Relaxed surfaces of SbO2 (P-6m2)

Miller indices refer to the conventional cell with roughly a = 7.3 Å, c = 6.3 Å. A slab's termination, or an adsorbate's site, needn't be the most stable one. Unless it was free, the lattice is the bulk crystal's, which may come from another functional.

A (0001) slab (48 O and 24 Sb atoms), relaxed in r2SCAN with the first 18 atoms held:
72
Lattice="7.296 0 0 0 12.637 0 0 0 26.9753" pbc="T T F"
O 0 1.631 12.329
O 2.235 5.503 12.329
O 5.061 5.503 12.329
O 3.648 7.95 12.329
O 1.413 11.821 12.329
O 5.883 11.821 12.329
Sb 1.631 0.941 13.488
Sb 5.665 0.941 13.488
Sb 3.648 4.436 13.488
Sb 2.017 7.26 13.488
Sb 5.279 7.26 13.488
Sb 0 10.754 13.488
O 0 1.631 14.646
O 2.235 5.503 14.646
O 5.061 5.503 14.646
O 3.648 7.95 14.646
O 1.413 11.821 14.646
O 5.883 11.821 14.646
Sb 3.648 6.381 7.424
Sb 1.925 1.127 8.221
Sb 5.371 1.127 8.221
O 0 1.768 8.233
O 2.119 5.472 8.29
O 5.177 5.472 8.29
O 3.648 8.125 8.336
O 1.986 11.852 8.37
O 5.31 11.852 8.37
O 0 11.045 10.118
O 1.479 0.931 10.175
O 5.817 0.931 10.175
Sb 1.873 5.356 10.235
Sb 5.423 5.356 10.235
O 1.495 3.394 10.278
O 5.801 3.394 10.278
Sb 3.648 8.349 10.273
O 3.648 4.596 10.381
O 2.065 7.248 10.42
O 5.231 7.248 10.42
Sb 1.843 11.503 10.357
Sb 5.453 11.503 10.357
Sb 0 2.269 10.475
O 0 5.626 10.605
O 2.278 9.701 10.593
O 5.018 9.701 10.593
O 3.648 12.243 10.651
O 0 5.924 16.324
O 1.37 3.382 16.383
O 5.926 3.382 16.383
O 3.648 11.945 16.371
Sb 3.648 8.588 16.5
O 1.583 0.929 16.556
O 5.713 0.929 16.556
Sb 1.805 5.184 16.619
Sb 5.491 5.184 16.619
O 0 10.914 16.594
Sb 0 2.031 16.702
O 2.153 9.713 16.698
O 5.142 9.713 16.698
Sb 1.775 11.674 16.741
Sb 5.521 11.674 16.741
O 2.169 7.249 16.8
O 5.127 7.249 16.8
O 3.648 4.727 16.857
O 0 1.807 18.639
O 1.662 5.534 18.605
O 5.634 5.534 18.605
O 3.648 8.087 18.743
O 1.529 11.79 18.685
O 5.767 11.79 18.685
Sb 1.723 7.445 18.754
Sb 5.573 7.445 18.754
Sb 0 0.062 19.552

A (0001) slab (24 O and 12 Sb atoms), relaxed in r2SCAN with the first 15 atoms held:
36
Lattice="7.296 0 0 -3.648 6.3185 0 0 0 24.9597" pbc="T T F"
Sb 1.631 0.941 10.314
Sb 5.665 0.941 10.314
Sb 3.648 4.436 10.314
O 0 1.631 11.472
O -2.235 5.503 11.472
O 2.235 5.503 11.472
O 1.55 0.895 13.488
O 5.746 0.895 13.488
Sb 0 2.061 13.488
O -1.391 3.41 13.488
O 1.391 3.41 13.488
O 3.648 4.529 13.488
Sb -1.863 5.288 13.488
Sb 1.863 5.288 13.488
O 0 5.818 13.488
O 1.416 0.817 6.598
O 5.88 0.817 6.598
O 3.648 4.684 6.598
Sb 0 2.053 7.132
Sb -1.87 5.292 7.132
Sb 1.87 5.292 7.132
O -1.415 3.395 7.198
O 1.415 3.395 7.198
O 0 5.847 7.198
O 0 1.564 9.068
O -2.293 5.536 9.068
O 2.293 5.536 9.068
O 0 1.679 15.469
O -2.194 5.479 15.469
O 2.194 5.479 15.469
Sb 1.574 0.909 16.759
Sb 5.722 0.909 16.759
Sb 3.648 4.501 16.759
O 0 1.495 17.859
O -2.354 5.571 17.859
O 2.354 5.571 17.859

A (10-11) slab (72 O and 36 Sb atoms), relaxed in r2SCAN with the first 44 atoms held:
108
Lattice="9.6708 0 0 4.1664 13.514 0 0 0 27.7144" pbc="T T F"
O 1.778 2.249 11.408
O 9.762 6.39 11.408
O 8.696 9.006 11.408
O 7.01 13.147 11.408
O 5.335 0.5 11.618
O 4.166 3.37 11.618
O 2.583 7.257 11.618
O 11.085 10.127 11.618
O 6.555 2.67 12.518
O 3.803 9.427 12.518
O 2.463 4.942 12.607
O 9.382 11.699 12.607
Sb 2.82 3.076 12.983
Sb 11.085 6.527 12.983
Sb 9.738 9.833 12.983
Sb 8.333 13.284 12.983
O 2.997 1.221 13.52
O 9.916 7.978 13.52
Sb 7.48 1.286 13.824
Sb 6.25 4.306 13.824
Sb 4.728 8.043 13.824
Sb 3.497 11.063 13.824
O 8.076 3.289 14.152
O 5.324 10.046 14.152
O 5.489 0.71 14.252
O 1.414 3.014 14.314
O 4.424 3.327 14.252
O 10.036 5.589 14.314
O 2.737 7.467 14.252
O 8.333 9.771 14.314
O 11.342 10.084 14.252
O 7.284 12.346 14.314
Sb 9.68 3.943 15.269
Sb 6.927 10.7 15.269
Sb 5.019 2.044 15.826
Sb 11.938 8.801 15.826
O 7.01 1.33 15.886
O 5.944 3.947 15.886
O 4.258 8.087 15.886
O 12.863 10.703 15.886
O 9.502 2.197 16.096
O 8.333 5.067 16.096
O 6.75 8.954 16.096
O 5.581 11.824 16.096
O 9.838 2.139 7.571
O 7.086 8.896 7.571
O 5.856 6.498 8.327
O 12.774 13.254 8.327
O 8.194 3.943 8.641
O 5.442 10.7 8.641
Sb 8.365 1.788 8.701
Sb 5.613 8.545 8.701
O 1.841 0.197 8.994
O 8.76 6.954 8.994
Sb 1.619 2.241 9.192
Sb 8.537 8.998 9.192
Sb 6.906 5.229 9.278
Sb 4.154 11.986 9.278
O 4.054 1.552 9.497
O 10.972 8.309 9.497
O 6.756 1.343 9.578
O 5.627 3.855 9.59
Sb 10.602 6.4 9.579
O 4.004 8.1 9.578
O 12.545 10.612 9.59
Sb 7.849 13.157 9.579
O 9.541 1.79 10.186
O 6.789 8.547 10.186
Sb 5.449 2.283 10.764
Sb 12.367 9.04 10.764
O 7.135 5.77 11.069
O 4.383 12.527 11.069
Sb 1.044 0.51 12.163
Sb 7.963 7.267 12.163
O 6.166 6.431 16.72
O 13.085 13.188 16.72
O 10.877 4.247 17.046
O 8.124 11.004 17.046
Sb 6.916 4.773 17.438
Sb 4.164 11.53 17.438
Sb 8.387 1.394 17.459
Sb 5.635 8.151 17.459
Sb 1.879 6.074 17.628
Sb 8.798 12.831 17.628
O 7.513 3.028 18.001
O 4.761 9.785 18.001
O 5.152 4.349 18.311
O 12.071 11.106 18.311
O 9.996 6.703 18.574
O 7.244 13.46 18.574
O 7.121 0.505 18.688
O 9.826 1.568 18.738
O 4.368 7.262 18.688
O 7.074 8.325 18.738
Sb 1.415 3.013 18.897
Sb 8.334 9.77 18.897
O 7.408 5.567 19.138
O 4.656 12.324 19.138
O 2.658 5.259 19.24
O 9.576 12.016 19.24
Sb 4.562 5.59 19.629
Sb 11.481 12.347 19.629
O 9.817 4.098 19.859
O 7.064 10.855 19.859
Sb 9.058 5.868 20.116
Sb 6.306 12.625 20.116
O 4.889 5.496 21.395
O 11.808 12.253 21.395

A (11-22) slab (60 O and 30 Sb atoms), relaxed in r2SCAN with the first 30 atoms held:
90
Lattice="9.6708 0 0 0 12.637 0 0 0 26.2011" pbc="T T F"
O 9.307 7.134 11.299
O 5.87 2.909 11.619
O 2.843 11.006 11.58
O 5.75 5.424 11.723
Sb 0.853 11.696 11.776
Sb 5.513 1.031 11.929
Sb 5.572 7.349 11.878
Sb 0.561 5.377 12.03
O 5.335 11.742 12.084
O 8.242 4.687 12.227
O 5.215 9.227 12.188
O 1.778 0.816 12.507
O 1.157 7.134 13.047
O 4.166 1.789 13.101
O 4.166 6.819 13.101
Sb 9.002 8.201 13.101
Sb 4.166 10.576 13.101
O 7.176 7.134 13.154
O 6.555 0.816 13.694
O 0.091 4.687 13.974
O 3.117 9.227 14.013
O 2.997 11.742 14.118
Sb 7.772 5.377 14.171
Sb 2.82 1.031 14.272
Sb 2.761 7.349 14.323
Sb 7.48 11.696 14.425
O 2.583 5.424 14.478
O 2.463 2.909 14.582
O 5.489 11.006 14.621
O 8.696 7.134 14.902
O 4.503 3.405 7.118
O 0.814 11.467 7.138
Sb 1.249 0.739 7.15
Sb 6.459 3.237 7.403
O 4.609 6.271 7.518
O 0.168 8.814 7.523
O 9.439 1.623 8.002
O 6.943 7.863 8.15
O 6.579 1.5 8.268
O 0.141 7.602 8.319
Sb 5.008 8.004 8.417
Sb 3.94 4.744 8.478
Sb 9.574 10.503 8.586
O 8.243 11.873 8.759
O 2.335 0.692 8.859
O 5.789 4.154 9.116
Sb 8.143 1.101 9.422
O 7.974 5.602 9.603
Sb 8.233 7.545 9.589
Sb 3.434 11.673 9.705
O 1.356 11.066 9.807
O 8.244 2.989 9.978
O 8.867 9.447 9.993
O 4.533 7.202 10.141
O 0.245 0.726 10.621
O 3.906 0.824 10.619
Sb 2.018 1.836 10.696
Sb 6.972 4.296 10.738
O 6.926 8.182 10.812
O 7.103 0.474 10.919
O 1.23 0.474 15.282
O 1.407 8.182 15.39
Sb 6.315 1.836 15.505
Sb 1.36 4.296 15.463
O 8.088 0.726 15.58
O 4.427 0.824 15.582
O 3.8 7.202 16.06
O 0.089 2.989 16.223
O 9.136 9.447 16.209
O 6.977 11.066 16.394
Sb 4.898 11.673 16.496
O 0.359 5.602 16.598
Sb 0.1 7.545 16.612
Sb 0.189 1.101 16.78
O 2.544 4.154 17.085
O 5.998 0.692 17.342
O 0.09 11.873 17.442
Sb 8.429 10.503 17.615
Sb 4.393 4.744 17.723
Sb 3.325 8.004 17.784
O 1.754 1.5 17.933
O 8.192 7.602 17.882
O 1.39 7.863 18.051
O 8.565 1.623 18.199
O 3.724 6.271 18.683
O 8.165 8.814 18.678
Sb 1.874 3.237 18.798
Sb 7.084 0.739 19.051
O 3.829 3.405 19.083
O 7.519 11.467 19.063
